Relaxed structures from a DFT study of these cases:
- a Si dangling bond (backed by two Ge and one Si) with added S near the interface of HfO2/SiO2 on Si0.75Ge0.25(001) strained to Si
- a Si dangling bond (backed by two Ge and one Si) near the interface of HfO2/SiO2 on Si0.75Ge0.25(001) strained to Si

They can include metastable forms and reference structures, such as a clean host or a free molecule. Learned potentials proposed many of the starting structures, and made any amorphous part.

A periodic cell (Ge22H3Hf33O130SSi100, net moment 1 μB), relaxed in r2SCAN:
289
Lattice="10.8885 0 0 0 10.8885 0 1.0626 -0.3853 38.1647" pbc="T T T"
O 2.838 2.735 0.168
Si 4.04 3.837 0.243
O 8.331 8.051 0.185
Si 9.467 9.218 0.203
Si 1.595 1.706 0.347
Si 7.257 6.851 0.347
Si 2.008 7.04 0.264
Si 4.098 9.376 0.325
Si 7.495 1.738 0.553
Si 9.141 3.516 0.701
Si 0.238 8.083 1.508
Ge 2.83 0.02 1.607
Ge 5.615 8.078 1.613
Si 5.663 2.737 1.657
Si 3.041 5.472 1.651
Si 8.51 10.867 1.688
Ge 0.079 2.632 1.89
Ge 8.233 5.328 1.897
Si 4.288 1.338 2.984
Ge 1.556 4.16 3.027
Si 9.8 6.749 2.994
Si 1.503 9.463 2.997
Ge 7.004 9.53 2.982
Si 4.324 6.753 3.12
Si 6.848 4.021 3.247
Si 9.743 1.193 3.263
Si 5.605 -0.025 4.406
Ge 2.927 2.695 4.418
Si 2.903 8.146 4.396
Ge 8.394 8.11 4.402
Si 8.325 2.647 4.494
Si 0.185 5.449 4.474
Si 0.252 10.757 4.538
Si 5.592 5.428 4.587
Si 1.574 1.314 5.841
Si 6.958 1.295 5.801
Si 9.719 4.042 5.821
Si 1.558 6.795 5.784
Si 4.27 9.495 5.8
Si 9.729 9.453 5.837
Si 4.228 4.057 5.859
Si 7.022 6.777 5.861
Ge 8.342 -0.056 7.196
Si 2.955 -0.009 7.207
Ge 5.598 2.658 7.196
Si 11.084 2.68 7.204
Ge 2.875 5.433 7.228
Si 8.392 5.419 7.213
Si 5.643 8.146 7.207
Ge 11.061 8.08 7.224
Si 4.275 1.318 8.631
Si 9.722 1.321 8.567
Si 1.518 4.051 8.602
Ge 6.986 4.066 8.58
Si 9.707 6.74 8.644
Si 4.302 6.773 8.585
Ge 1.557 9.515 8.578
Si 6.99 9.48 8.61
Si 2.933 2.744 9.948
Si 5.676 -0.019 9.98
Si 11.024 -0.048 9.954
Ge 8.345 2.65 9.998
Si 5.619 5.419 9.988
Si 11.074 5.394 10.004
Ge 2.95 8.13 10.001
Si 8.348 8.131 9.989
Si 1.539 1.345 11.174
Si 9.682 4.063 11.333
Si 6.971 6.779 11.329
Si 4.358 9.516 11.328
Si 6.986 1.296 11.44
Si 4.296 4.066 11.399
Si 1.547 6.76 11.364
Si 9.681 9.496 11.392
Ge 2.944 0.061 12.559
Ge 11.042 2.608 12.594
Ge 8.314 5.424 12.746
Si 2.963 5.491 12.742
Si 11.084 8.135 12.722
Si 8.323 -0.071 12.84
Si 5.649 2.688 12.808
Ge 5.67 8.148 12.789
Ge 1.548 4.032 13.917
Si 1.629 9.551 13.918
Si 4.275 1.288 14.12
Si 9.751 1.271 14.107
Si 9.73 6.804 14.111
Si 6.964 4.057 14.212
Si 4.219 6.876 14.218
Ge 7.018 9.481 14.386
Si 0.531 0.134 15.346
Si 2.627 2.47 15.273
Si 10.91 5.173 15.274
Si 8.697 2.921 15.369
Si 3.243 8.731 15.401
Si 5.044 10.379 15.447
Si 5.817 5.725 15.489
Si 8.243 7.793 15.66
O 1.553 1.34 15.763
O 9.808 4.057 15.816
O 7.054 6.708 15.906
H 0.801 5.787 16.367
O 3.052 3.286 16.599
O 8.167 2.146 16.698
O 11.178 10.203 16.741
H 5.293 -0.081 16.852
O 5.064 5.407 16.891
O 2.464 8.616 16.862
O 8.899 8.055 17.133
Si 1.266 9.33 17.732
O 6.476 3.572 17.999
O 10.012 5.878 18.146
Si 7.838 2.709 18.191
Si 2.581 3.354 18.154
O 1.056 3.953 18.24
Si 5.3 4.645 18.298
Si 9.775 7.465 18.387
O 11.215 8.203 18.4
O 2.672 1.866 18.741
O 9.219 3.444 18.661
O 3.821 4.189 18.813
Si 10.491 4.471 18.832
O 1.951 10.242 18.867
O 7.375 1.522 19.149
O 5.943 5.576 19.444
Si 2.057 0.741 19.717
O 8.982 7.724 19.79
O 11.445 1.271 20.054
O 6.643 10.074 20.144
Si 7.506 0.546 20.427
O 10.725 4.746 20.386
O 9.111 0.281 20.553
Si 6.389 5.207 20.967
O 2.925 0.566 21.051
Si 10.362 1.044 21.214
O 7.831 4.537 21.205
Si 9.195 8.007 21.384
Hf 5.982 8.821 21.506
O 5.281 4.176 21.584
O 6.398 6.686 21.646
O 10.382 8.964 21.693
O 7.077 1.206 21.822
O 3.243 5.767 21.806
O 10.012 2.434 22.04
Hf 9.703 4.473 22.004
O 4.122 8.239 21.956
O 9.32 6.596 22.227
O 7.867 8.6 22.211
O 2.862 3.146 22.314
Si 3.886 4.381 22.346
O 1.535 7.701 22.299
O 10.991 0.285 22.498
Si 3.006 7.203 22.503
O 5.355 10.312 22.745
Hf 3.162 1.047 22.97
O 11.29 4.827 23.284
Hf 0.682 9.247 23.272
O 2.57 9.961 23.44
Hf 7.583 6.675 23.489
Hf 6.573 0.864 23.72
O 4.912 1.994 23.748
O 1.578 1.821 23.866
O 6.462 5.045 23.941
O 3.83 4.626 23.996
Hf 10.424 1.545 24.132
O 8.854 4.89 24.084
O 5.87 7.665 24.143
O 8.401 2.004 24.153
O 3.353 7.24 24.177
Hf 1.837 3.84 24.32
Hf 4.42 9.226 24.3
O 11.466 7.851 24.805
Hf 10.431 6.062 24.871
O 8.743 7.502 24.909
O 10.631 10.606 24.887
Hf 7.489 3.637 25.145
Hf 5.035 5.956 25.118
O 6.198 10.173 25.063
O 3.703 0.366 25.186
O 11.001 3.092 25.395
O 1.381 5.504 25.601
O 6.581 1.698 25.708
Hf 4.543 2.235 25.887
O 2.713 3.031 26.04
O 5.582 4.044 26.051
Hf 2.152 7.337 26.164
O 3.715 8.795 26.187
O 6.701 6.305 26.423
O 3.762 6.051 26.649
O 9.78 6.032 26.725
O 8.573 9.825 26.656
Hf 6.785 -0.21 26.94
Hf 8.297 7.636 26.91
Hf 10.497 10.433 26.948
O 1.439 0.795 26.974
O 8.001 3.808 27.02
O 1.285 9.147 27.003
Hf 2.999 10.503 27.047
O 9.911 1.473 27.171
Hf 0.937 2.739 27.308
O 4.684 0.906 27.493
O 6.505 8.819 27.697
Hf 6.523 4.956 28.024
O 9.985 8.021 28.109
O 1.942 6.923 28.216
O 7.258 1.18 28.339
O 10.403 3.945 28.276
Hf 8.877 2.549 28.515
O 2.248 3.82 28.466
O 4.901 3.693 28.552
Hf 3.385 5.497 28.643
O 8.017 6.263 28.649
Hf 9.959 5.893 28.872
O 5.243 6.397 28.982
O 2.748 9.762 29.003
O 10.623 10.374 29.021
Hf 0.835 8.563 29.116
Hf 5.614 1.961 29.356
O 0.942 1.883 29.471
O 7.292 3.52 29.513
Hf 5.825 8.329 29.539
O 5.435 10.464 29.774
O 3.749 1.519 30.04
O 11.056 7.005 30.233
Hf 2.362 2.978 30.341
O 9.277 1.893 30.378
O 2.951 5.119 30.538
O 7.43 8.323 30.553
Hf 3.645 10.371 30.63
Hf 10.897 0.529 30.732
O 9.555 4.794 30.661
O 4.389 8.436 30.97
O 0.894 9.389 31.038
O 5.802 2.586 31.369
Hf 7.967 3.26 31.578
O 1.007 3.723 31.705
O 1.953 0.878 31.769
Si 10.477 4.511 31.973
Si 7.711 8.428 32.139
O 7.038 4.971 32.157
O 3.433 3.373 32.274
Hf 11.138 7.87 32.26
O 9.851 0.112 32.391
O 2.352 7.212 32.392
O 9.151 7.817 32.408
Hf 2.403 5.176 32.573
Si 4.811 2.639 32.658
O 11.18 5.803 32.685
O 7.465 9.931 32.653
O 7.687 1.672 32.752
O 9.531 3.574 32.845
O 3.277 9.838 32.772
O 6.454 7.597 32.868
O 4.296 1.136 33.037
Hf 4.054 7.922 33.032
Si 8.415 0.294 33.098
Si 2.799 0.46 33.114
O 4.7 5.936 33.085
Si 6.347 5.942 33.195
O 5.432 3.348 34.005
O 11.195 8.72 34.081
O 2.061 0.638 34.509
O 2.399 5.218 34.554
O 7.149 5.878 34.632
O 8.448 0.218 34.742
O 3.432 7.647 34.93
O 11.634 2.743 35.094
O 9.639 4.924 35.069
O 9.264 7.463 35.416
O 3.579 2.447 35.546
Si 5.182 2.805 35.525
Si 8.518 6.026 35.493
Si 2.47 6.483 35.544
Si 10.764 8.135 35.502
Si 2.054 1.855 35.578
Si 10.278 3.54 35.623
O 6.351 1.669 35.691
Si 7.95 1.312 35.799
O 8.992 2.571 35.793
O 11.861 7.016 35.911
O 5.436 3.783 36.828
O 10.777 9.19 36.792
O 2.94 5.902 37.007
O 1.891 1.197 37.069
O 8.016 5.822 37.055
O 8.119 0.69 37.292
H 5.806 9.588 37.294
S 11.17 4.298 37.409
O 4.013 7.929 38.041

A periodic cell (Ge22H3Hf33O130SSi100, charge +1), relaxed in HSE06:
289
Lattice="10.8885 0 0 0 10.8885 0 1.0626 -0.3853 38.1647" pbc="T T T"
O 2.801 2.785 0.144
O 8.271 8.195 0.148
Si 4.019 3.868 0.222
Si 9.484 9.275 0.196
Si 1.578 1.741 0.348
Si 2 7.072 0.275
Si 4.049 9.426 0.279
Si 7.126 7.082 0.373
Si 7.402 1.678 0.504
Si 9.151 3.323 0.72
Si 0.262 8.153 1.5
Ge 2.822 0.068 1.565
Si 5.641 2.746 1.592
Si 3.073 5.52 1.627
Si 8.532 0.015 1.669
Ge 5.548 8.233 1.655
Ge 8.333 5.634 1.797
Ge 0.126 2.646 1.943
Si 4.299 1.363 2.967
Si 7.041 3.973 3.043
Ge 1.6 4.231 3.028
Si 1.558 9.493 2.987
Ge 7.032 9.599 3.005
Si 4.371 6.774 3.107
Si 9.893 6.885 3.068
Si 9.787 1.175 3.27
Si 5.631 0.036 4.395
Ge 2.964 2.738 4.383
Si 5.772 5.444 4.439
Si 2.958 8.168 4.38
Ge 8.43 8.195 4.42
Si 8.41 2.658 4.461
Si 0.242 5.502 4.476
Si 0.32 10.771 4.533
Si 1.625 1.356 5.824
Si 6.997 1.353 5.777
Si 4.353 4.098 5.753
Si 9.77 4.082 5.799
Si 1.615 6.846 5.782
Si 7.083 6.805 5.833
Si 4.314 9.531 5.781
Si 9.788 9.508 5.851
Ge 2.986 5.472 7.147
Si 3 0.028 7.179
Ge 8.393 0.009 7.169
Si 0.247 2.719 7.174
Ge 5.648 2.708 7.163
Si 8.444 5.454 7.188
Ge 0.223 8.116 7.214
Si 5.689 8.174 7.167
Si 1.602 4.093 8.536
Si 4.325 1.356 8.597
Si 9.773 1.373 8.552
Ge 7.033 4.108 8.559
Si 4.358 6.812 8.56
Si 9.758 6.771 8.624
Si 7.044 9.516 8.565
Ge 1.605 9.559 8.563
Si 5.725 0.011 9.934
Si 11.067 -0.008 9.924
Si 2.982 2.78 9.906
Si 11.145 5.423 9.95
Ge 8.391 2.693 9.971
Si 5.666 5.459 9.956
Ge 2.998 8.165 9.969
Si 8.394 8.168 9.95
Si 1.584 1.387 11.137
Si 9.743 4.104 11.293
Si 1.593 6.791 11.33
Si 7.016 6.82 11.293
Si 4.41 9.553 11.295
Si 7.028 1.326 11.403
Si 4.339 4.101 11.362
Si 9.725 9.531 11.358
Ge 2.992 0.099 12.51
Ge 11.083 2.641 12.552
Si 3.009 5.524 12.704
Ge 8.369 5.468 12.693
Si 11.124 8.164 12.68
Si 8.362 -0.041 12.8
Si 5.686 2.717 12.763
Ge 5.713 8.18 12.754
Ge 1.59 4.065 13.88
Si 1.673 9.582 13.866
Si 4.314 1.322 14.083
Si 9.788 1.303 14.066
Si 7.009 4.094 14.15
Si 9.769 6.842 14.081
Si 4.263 6.903 14.187
Ge 7.058 9.51 14.352
Si 2.658 2.491 15.23
Si 10.938 5.198 15.228
Si 0.567 0.158 15.287
Si 8.725 2.955 15.315
Si 5.864 5.745 15.445
Si 3.279 8.76 15.35
Si 5.077 10.404 15.398
Si 8.275 7.821 15.63
O 1.588 1.357 15.71
O 9.833 4.086 15.769
O 7.089 6.734 15.869
H 0.811 5.798 16.34
O 8.176 2.191 16.645
O 3.058 3.293 16.576
O 11.21 10.227 16.685
H 5.322 -0.058 16.804
O 2.494 8.643 16.814
O 5.136 5.392 16.855
O 8.916 8.069 17.118
Si 1.293 9.354 17.671
O 6.472 3.532 18.035
Si 7.861 2.709 18.148
Si 2.587 3.378 18.121
O 1.069 3.979 18.232
O 10.049 5.909 18.152
Si 5.318 4.638 18.265
Si 9.804 7.494 18.361
O 11.236 8.243 18.364
O 9.222 3.473 18.624
O 2.666 1.903 18.741
O 3.828 4.214 18.773
Si 10.501 4.486 18.804
O 1.971 10.264 18.818
O 7.463 1.491 19.103
O 5.947 5.559 19.436
Si 2.052 0.752 19.674
O 9.025 7.74 19.784
O 11.432 1.249 20.031
O 6.648 10.074 20.119
Si 7.516 0.542 20.397
O 10.702 4.719 20.375
O 9.107 0.25 20.601
O 2.909 0.576 21.022
Si 6.359 5.185 20.96
Si 10.373 1.024 21.204
O 7.798 4.532 21.248
Si 9.181 7.983 21.383
Hf 5.974 8.797 21.444
O 5.248 4.164 21.586
O 6.346 6.657 21.655
O 7.047 1.21 21.781
O 3.221 5.765 21.825
O 10.333 8.95 21.775
O 10.013 2.409 22.044
Hf 9.688 4.459 21.983
O 4.131 8.232 22.04
O 9.297 6.571 22.228
O 7.827 8.551 22.185
O 2.823 3.153 22.324
Si 3.859 4.374 22.348
O 1.535 7.713 22.304
O 11.033 0.282 22.486
Si 2.993 7.194 22.526
O 5.397 10.258 22.726
Hf 3.107 1.043 22.932
O 11.249 4.809 23.305
Hf 0.678 9.241 23.285
O 2.574 9.964 23.44
Hf 7.549 6.633 23.476
Hf 6.552 0.854 23.67
O 4.864 1.94 23.723
O 1.558 1.829 23.88
O 3.814 4.602 24.004
O 6.442 5.01 23.985
Hf 10.41 1.55 24.096
O 8.826 4.866 24.1
O 8.378 1.99 24.153
O 3.322 7.213 24.2
O 5.854 7.608 24.201
Hf 1.816 3.838 24.331
Hf 4.422 9.195 24.275
O 11.433 7.833 24.814
Hf 10.396 6.037 24.879
O 8.695 7.44 24.936
O 10.61 10.62 24.885
O 6.19 10.161 25.043
Hf 5.012 5.922 25.144
O 3.681 0.343 25.222
Hf 7.472 3.611 25.17
O 10.971 3.07 25.411
O 1.344 5.489 25.611
O 6.545 1.682 25.678
Hf 4.507 2.197 25.856
O 2.683 3.014 26.048
O 5.556 4.014 26.093
Hf 2.126 7.323 26.16
O 3.677 8.782 26.175
O 6.664 6.276 26.489
O 3.723 6.032 26.663
O 8.58 9.766 26.672
O 9.753 5.998 26.758
Hf 6.802 -0.239 26.899
Hf 8.269 7.582 26.931
Hf 10.498 10.433 26.935
O 1.424 0.779 27.012
O 1.249 9.126 27.024
O 7.951 3.755 27.07
Hf 2.99 10.479 27.057
O 9.896 1.46 27.198
Hf 0.902 2.716 27.305
O 4.655 0.912 27.504
O 6.468 8.834 27.713
Hf 6.474 4.922 28.051
O 1.906 6.904 28.219
O 9.944 7.931 28.173
O 7.224 1.14 28.337
O 10.35 3.913 28.361
Hf 8.836 2.498 28.53
O 2.202 3.792 28.473
O 4.87 3.688 28.633
Hf 3.345 5.474 28.64
O 7.995 6.168 28.702
Hf 9.925 5.86 28.889
O 5.181 6.407 29.002
O 2.737 9.72 29.023
O 10.589 10.328 29.02
Hf 11.688 8.512 29.122
Hf 5.556 1.879 29.35
O 0.887 1.87 29.52
Hf 5.726 8.347 29.535
O 7.257 3.461 29.568
O 5.357 10.491 29.806
O 3.693 1.511 30.063
Hf 2.324 2.976 30.348
O 11.026 6.938 30.27
O 9.224 1.863 30.425
O 2.86 5.114 30.529
O 7.344 8.229 30.512
Hf 10.855 0.486 30.727
Hf 3.558 10.372 30.675
O 9.502 4.63 30.931
O 0.875 9.356 31.035
O 4.37 8.493 31.053
O 5.823 2.48 31.408
Hf 7.891 3.233 31.546
O 1.905 0.847 31.767
O 1.043 3.689 31.816
Si 10.556 4.478 32.13
Si 7.674 8.417 32.077
O 3.485 3.394 32.215
O 7.047 4.911 32.272
Hf 11.119 7.855 32.275
O 9.848 0.087 32.427
O 2.356 7.217 32.414
O 9.129 7.853 32.356
O 7.424 9.959 32.466
Hf 2.487 5.191 32.596
Si 4.794 2.595 32.667
O 7.789 1.713 32.812
O 11.202 5.802 32.777
O 6.464 7.596 32.885
O 3.17 9.848 32.877
Si 8.38 0.245 33.066
O 4.204 1.13 33.068
O 4.69 5.957 33.084
Hf 4.018 7.963 33.096
Si 2.697 0.482 33.156
O 9.783 3.528 33.237
Si 6.334 5.953 33.237
O 5.392 3.299 34.017
O 11.161 8.696 34.087
O 1.868 0.819 34.473
O 2.419 5.19 34.57
O 8.241 0.05 34.694
O 7.107 5.896 34.676
Si 9.942 3.423 34.889
O 3.397 7.615 34.969
O 11.46 2.909 35.335
O 9.526 4.905 35.353
O 9.239 7.463 35.437
O 3.459 2.516 35.54
O 8.79 2.473 35.483
Si 5.084 2.772 35.532
Si 10.745 8.118 35.515
Si 1.916 1.969 35.616
Si 8.427 6.075 35.605
Si 2.433 6.446 35.575
Si 7.786 1.212 35.703
O 6.18 1.556 35.687
O 11.813 6.965 35.889
O 5.418 3.758 36.796
O 10.823 9.193 36.776
O 2.862 5.882 37.05
O 1.813 1.278 37.09
O 7.813 6.013 37.122
O 8.101 0.693 37.206
H 5.782 9.606 37.247
O 4.012 7.933 37.985
S 10.667 4.759 38.054

A periodic cell (Ge22H3Hf33O130SSi100, net moment 1 μB), relaxed in HSE06:
289
Lattice="10.8885 0 0 0 10.8885 0 1.0626 -0.3853 38.1647" pbc="T T T"
O 2.862 2.712 0.101
Si 4.036 3.838 0.229
O 8.313 8.126 0.174
Si 9.481 9.257 0.215
Si 1.588 1.726 0.321
Si 2.024 7.085 0.282
Si 4.072 9.445 0.333
Si 7.195 6.983 0.422
Si 7.508 1.806 0.473
Si 9.101 3.653 0.577
Si 0.249 8.124 1.499
Ge 2.807 0.078 1.603
Si 8.517 0.055 1.628
Si 5.681 2.779 1.62
Si 3.064 5.504 1.628
Ge 5.58 8.193 1.649
Ge 0.11 2.757 1.812
Ge 8.232 5.418 1.845
Si 4.3 1.386 2.964
Ge 1.581 4.23 3.029
Si 9.814 6.8 2.981
Si 1.5 9.512 2.989
Ge 7.022 9.624 2.98
Si 4.322 6.801 3.115
Si 9.725 1.286 3.201
Si 6.863 4.082 3.196
Si 5.611 0.044 4.388
Ge 2.943 2.747 4.388
Si 2.9 8.197 4.378
Ge 8.407 8.173 4.362
Si 0.249 -0.045 4.483
Si 8.327 2.72 4.453
Si 0.196 5.51 4.452
Si 5.615 5.482 4.552
Si 1.582 1.371 5.811
Si 6.965 1.367 5.774
Si 4.242 4.118 5.828
Si 9.728 4.099 5.791
Si 7.035 6.839 5.831
Si 1.558 6.858 5.77
Si 4.277 9.548 5.773
Si 9.731 9.53 5.796
Si 2.959 0.044 7.17
Ge 8.345 0.009 7.156
Si 0.203 2.735 7.167
Ge 5.605 2.722 7.164
Ge 2.885 5.492 7.19
Si 8.402 5.479 7.176
Si 5.649 8.199 7.172
Ge 11.062 8.153 7.183
Si 9.731 1.376 8.536
Si 4.281 1.372 8.596
Si 1.526 4.106 8.564
Ge 6.995 4.127 8.551
Si 4.311 6.828 8.555
Si 9.714 6.802 8.608
Si 6.996 9.538 8.572
Ge 1.565 9.573 8.551
Si 5.68 0.031 9.94
Si 11.029 0.006 9.915
Si 2.937 2.797 9.906
Si 5.623 5.474 9.949
Si 8.351 8.187 9.947
Ge 8.353 2.705 9.958
Si 11.082 5.45 9.959
Ge 2.957 8.182 9.965
Si 1.543 1.4 11.134
Si 9.693 4.119 11.294
Si 1.553 6.809 11.33
Si 6.974 6.834 11.288
Si 4.367 9.568 11.296
Si 6.991 1.345 11.4
Si 4.3 4.117 11.358
Si 9.687 9.547 11.353
Ge 2.949 0.113 12.509
Ge 11.047 2.66 12.548
Si 2.972 5.54 12.702
Ge 8.321 5.481 12.693
Si 11.085 8.183 12.679
Si 8.328 -0.023 12.797
Si 5.649 2.734 12.761
Ge 5.676 8.194 12.752
Ge 1.558 4.077 13.881
Si 1.637 9.596 13.87
Si 4.279 1.334 14.077
Si 9.757 1.317 14.065
Si 9.732 6.853 14.075
Si 6.972 4.106 14.154
Si 4.231 6.913 14.188
Ge 7.028 9.523 14.35
Si 2.631 2.503 15.228
Si 10.903 5.211 15.222
Si 0.539 0.176 15.292
Si 8.695 2.969 15.311
Si 3.251 8.771 15.344
Si 5.836 5.758 15.448
Si 5.045 10.417 15.392
Si 8.246 7.833 15.628
O 1.557 1.377 15.723
O 9.798 4.103 15.774
O 7.057 6.751 15.88
H 0.772 5.815 16.336
O 8.156 2.203 16.649
O 3.05 3.299 16.577
O 11.188 10.248 16.698
H 5.282 -0.044 16.8
O 2.471 8.654 16.814
O 5.122 5.397 16.867
O 8.895 8.07 17.121
Si 1.274 9.367 17.67
Si 2.581 3.382 18.119
O 6.462 3.535 18.061
Si 7.854 2.715 18.153
O 1.062 3.983 18.231
O 10.038 5.916 18.165
Si 5.309 4.645 18.274
Si 9.789 7.503 18.359
O 11.218 8.255 18.366
O 9.217 3.477 18.63
O 2.663 1.908 18.745
O 3.818 4.219 18.781
Si 10.496 4.491 18.805
O 1.961 10.268 18.823
O 7.468 1.492 19.109
O 5.941 5.568 19.445
Si 2.054 0.755 19.677
O 9.016 7.75 19.789
O 11.438 1.255 20.043
O 6.657 10.073 20.127
Si 7.524 0.543 20.402
O 10.708 4.716 20.376
O 9.115 0.249 20.608
O 2.916 0.575 21.023
Si 6.374 5.186 20.96
Si 10.379 1.023 21.214
O 7.813 4.529 21.241
Si 9.191 7.984 21.386
Hf 5.99 8.794 21.453
O 5.266 4.163 21.59
O 6.369 6.658 21.66
O 7.057 1.21 21.787
O 3.237 5.761 21.827
O 10.351 8.941 21.777
Hf 9.701 4.457 21.987
O 4.146 8.227 22.035
O 10.024 2.407 22.054
O 9.307 6.569 22.226
O 7.843 8.556 22.198
O 2.845 3.148 22.327
O 1.551 7.707 22.309
Si 3.876 4.371 22.35
O 11.036 0.275 22.493
Si 3.01 7.191 22.529
O 5.405 10.258 22.732
Hf 3.13 1.035 22.933
O 11.269 4.802 23.305
Hf 0.694 9.235 23.291
O 2.59 9.958 23.441
Hf 7.569 6.633 23.484
Hf 6.571 0.847 23.678
O 4.884 1.936 23.73
O 1.578 1.818 23.876
O 3.832 4.602 24.004
O 6.462 5.007 23.979
Hf 10.43 1.541 24.109
O 8.847 4.863 24.102
O 8.399 1.981 24.156
O 3.344 7.212 24.201
O 5.873 7.607 24.202
Hf 1.836 3.828 24.331
Hf 4.438 9.194 24.284
O 11.457 7.827 24.819
Hf 10.419 6.031 24.884
O 8.724 7.438 24.936
O 10.636 10.61 24.892
O 6.216 10.153 25.046
Hf 5.034 5.915 25.145
O 3.708 0.329 25.223
Hf 7.492 3.606 25.17
O 10.998 3.062 25.414
O 1.37 5.482 25.61
O 6.568 1.674 25.681
Hf 4.531 2.185 25.864
O 2.708 3.004 26.046
O 5.579 4.005 26.084
Hf 2.151 7.312 26.169
O 3.703 8.771 26.183
O 6.696 6.262 26.478
O 3.749 6.021 26.664
O 8.607 9.764 26.675
O 9.783 5.993 26.759
Hf 6.824 -0.247 26.907
Hf 8.299 7.575 26.935
Hf 10.524 10.424 26.948
O 1.454 0.768 27.01
O 1.276 9.115 27.03
O 7.982 3.747 27.064
Hf 3.014 10.466 27.068
O 9.926 1.452 27.199
Hf 0.932 2.706 27.315
O 4.689 0.892 27.502
O 6.505 8.815 27.705
Hf 6.508 4.911 28.047
O 1.939 6.894 28.225
O 9.97 7.927 28.178
O 7.26 1.137 28.333
O 10.383 3.909 28.353
Hf 8.872 2.493 28.538
O 2.238 3.774 28.476
O 4.906 3.672 28.615
Hf 3.374 5.458 28.649
O 8.019 6.17 28.694
Hf 9.951 5.851 28.903
O 5.216 6.386 28.995
O 2.761 9.718 29.03
O 10.617 10.322 29.025
Hf 0.825 8.503 29.134
Hf 5.596 1.88 29.354
O 0.913 1.858 29.513
Hf 5.778 8.32 29.533
O 7.292 3.457 29.563
O 5.413 10.477 29.795
O 3.73 1.503 30.048
O 11.063 6.925 30.267
O 9.262 1.863 30.427
Hf 2.348 2.956 30.358
O 2.897 5.088 30.532
O 7.384 8.194 30.525
Hf 10.889 0.474 30.743
Hf 3.621 10.364 30.668
O 9.534 4.647 30.892
O 4.415 8.466 31.02
O 0.883 9.347 31.042
O 5.844 2.499 31.399
Hf 7.922 3.225 31.557
O 1.941 0.837 31.756
O 1.048 3.676 31.81
Si 10.568 4.485 32.11
Si 7.717 8.39 32.09
O 3.493 3.369 32.223
O 7.083 4.906 32.255
Hf 11.163 7.849 32.299
O 9.87 0.087 32.437
O 2.4 7.193 32.396
O 9.175 7.833 32.358
O 7.46 9.933 32.463
Hf 2.501 5.17 32.611
Si 4.818 2.586 32.668
O 7.794 1.684 32.784
O 11.23 5.792 32.773
O 3.225 9.823 32.814
O 6.513 7.573 32.908
O 4.253 1.1 33.021
Si 8.398 0.229 33.077
Si 2.747 0.449 33.139
O 4.745 5.936 33.1
Hf 4.075 7.935 33.074
O 9.736 3.571 33.201
Si 6.39 5.926 33.259
O 5.405 3.289 34.016
O 11.195 8.682 34.099
O 1.949 0.721 34.472
O 2.456 5.225 34.567
O 8.235 0.039 34.699
O 7.204 5.833 34.672
Si 9.959 3.373 34.857
O 3.447 7.651 34.933
O 11.453 2.744 35.14
O 8.746 2.477 35.402
O 9.636 4.844 35.435
O 9.304 7.404 35.424
O 3.448 2.512 35.501
Si 5.073 2.757 35.537
Si 10.784 8.107 35.538
Si 1.927 1.895 35.61
Si 8.51 6.012 35.632
Si 2.502 6.483 35.576
Si 7.768 1.213 35.701
O 6.157 1.526 35.661
O 1.002 6.996 35.917
O 5.427 3.743 36.791
O 10.8 9.183 36.785
O 1.9 1.107 37.035
O 3.012 5.941 37.014
O 7.899 5.946 37.137
O 8.098 0.77 37.213
H 5.79 9.644 37.3
S 11.821 4.03 37.762
O 4.007 7.982 38.036
